Relaxed surfaces of MgAu (I41/amd)

Miller indices refer to the conventional cell with roughly a = 4.0 Å, c = 8.8 Å. A slab's termination, or an adsorbate's site, needn't be the most stable one. Unless it was free, the lattice is the bulk crystal's, which may come from another functional.

A (112) slab (14 Au and 14 Mg atoms), relaxed in r2SCAN:
28
Lattice="5.221 0 0 0 5.6179 0 0 0 28.5267" pbc="T T F"
Mg 1.385 2.662 6.964
Mg 3.995 4.361 6.964
Au 3.999 1.515 7.195
Au 1.389 5.508 7.195
Mg 2.562 1.424 9.486
Au 0.037 2.816 9.545
Au 2.647 4.206 9.545
Mg 5.172 5.598 9.486
Au 3.727 0.01 11.909
Au 1.117 1.394 11.909
Mg 3.715 2.8 11.874
Mg 1.104 4.223 11.874
Mg 4.809 1.406 14.263
Au 2.199 2.824 14.263
Au 4.809 4.199 14.263
Mg 2.199 5.616 14.263
Au 0.67 0.01 16.618
Au 3.28 1.394 16.618
Mg 0.682 2.8 16.652
Mg 3.293 4.223 16.652
Mg 1.836 1.424 19.04
Au 4.361 2.816 18.981
Au 1.75 4.206 18.981
Mg 4.446 5.598 19.04
Au 0.398 1.515 21.332
Au 3.008 5.508 21.332
Mg 3.013 2.662 21.563
Mg 0.402 4.361 21.563

A (001) slab (8 Au and 8 Mg atoms), relaxed in r2SCAN:
16
Lattice="3.9725 0 0 0 3.9725 0 0 0 29.7235" pbc="T T F"
Mg 1.986 1.986 6.865
Au 0 0 7.295
Mg 1.986 0 9.262
Au 0 1.986 9.414
Mg 0 0 11.532
Au 1.986 1.986 11.572
Au 1.986 0 13.762
Mg 0 1.986 13.756
Au 0 0 15.962
Mg 1.986 1.986 15.968
Mg 1.986 0 18.192
Au 0 1.986 18.152
Au 1.986 1.986 20.31
Mg 0 0 20.462
Au 1.986 0 22.429
Mg 0 1.986 22.859

A (114) slab (28 Au and 28 Mg atoms), relaxed in r2SCAN:
56
Lattice="5.6179 0 0 0 14.2731 0 0 0 26.4458" pbc="T T F"
Mg 2.709 2.795 7.255
Au 5.517 3.115 7.336
Mg 1.085 5.506 7.484
Au 3.867 5.254 8.058
Mg 4.347 12.277 8.096
Au 1.558 12.545 8.224
Mg 0.373 0.679 8.338
Au 3.197 0.516 8.809
Mg 2.728 7.658 8.798
Au 5.534 7.583 8.857
Mg 0.957 10.101 9.25
Au 3.813 10.049 9.653
Mg 4.342 2.909 9.799
Au 1.556 2.996 9.823
Mg 0.164 5.425 10.532
Au 2.915 5.466 10.733
Mg 2.72 12.439 10.658
Au 5.512 12.563 10.653
Mg 1.339 0.742 11.376
Mg 4.285 7.9 11.433
Au 4.188 0.72 11.503
Au 1.477 7.943 11.465
Mg 0.144 10.366 12.272
Au 0.01 3.183 12.38
Mg 2.837 3.219 12.365
Au 2.914 10.324 12.424
Mg 1.442 5.679 13.223
Au 4.33 5.679 13.223
Au 1.469 12.816 13.223
Mg 4.264 12.816 13.223
Au 2.914 1.035 14.022
Mg 2.837 8.14 14.08
Au 0.01 8.176 14.066
Mg 0.144 0.993 14.174
Au 4.188 10.639 14.943
Au 1.477 3.416 14.981
Mg 4.285 3.459 15.013
Mg 1.339 10.617 15.07
Au 2.915 5.893 15.713
Au 5.512 13.069 15.793
Mg 2.72 13.193 15.787
Mg 0.164 5.934 15.914
Au 1.556 8.363 16.623
Mg 4.342 8.45 16.647
Au 3.813 1.31 16.793
Mg 0.957 1.258 17.196
Mg 2.728 3.701 17.647
Au 5.534 3.776 17.588
Au 3.197 10.843 17.636
Mg 0.373 10.68 18.108
Au 1.558 13.087 18.222
Mg 4.347 13.355 18.35
Au 3.867 6.105 18.388
Mg 1.085 5.853 18.961
Au 5.517 8.244 19.11
Mg 2.709 8.564 19.191

A (116) slab (16 Au and 16 Mg atoms), relaxed in r2SCAN:
32
Lattice="5.6179 0 0 0 9.5069 0 0 0 23.4224" pbc="T T F"
Mg 1.56 4.153 7.168
Mg 5.463 8.907 7.168
Au 4.427 4.455 7.304
Au 2.596 9.208 7.304
Mg 3.813 1.975 7.909
Mg 3.21 6.729 7.909
Au 0.969 1.752 8.391
Au 0.436 6.505 8.391
Au 2.66 4.176 9.733
Au 4.363 8.929 9.733
Mg 5.492 3.945 9.783
Mg 1.53 8.699 9.783
Mg 2.916 1.68 10.908
Mg 4.106 6.433 10.908
Au 0.117 1.514 11.162
Au 1.287 6.268 11.162
Au 4.096 3.919 12.261
Au 2.926 8.672 12.261
Mg 1.297 3.753 12.514
Mg 0.107 8.507 12.514
Mg 4.339 1.488 13.639
Mg 2.683 6.241 13.639
Au 1.554 1.258 13.689
Au 5.469 6.011 13.689
Au 3.245 3.681 15.031
Au 3.778 8.435 15.031
Mg 0.401 3.458 15.514
Mg 1.004 8.212 15.514
Au 5.405 0.978 16.119
Au 1.618 5.732 16.119
Mg 2.654 1.28 16.254
Mg 4.369 6.033 16.254
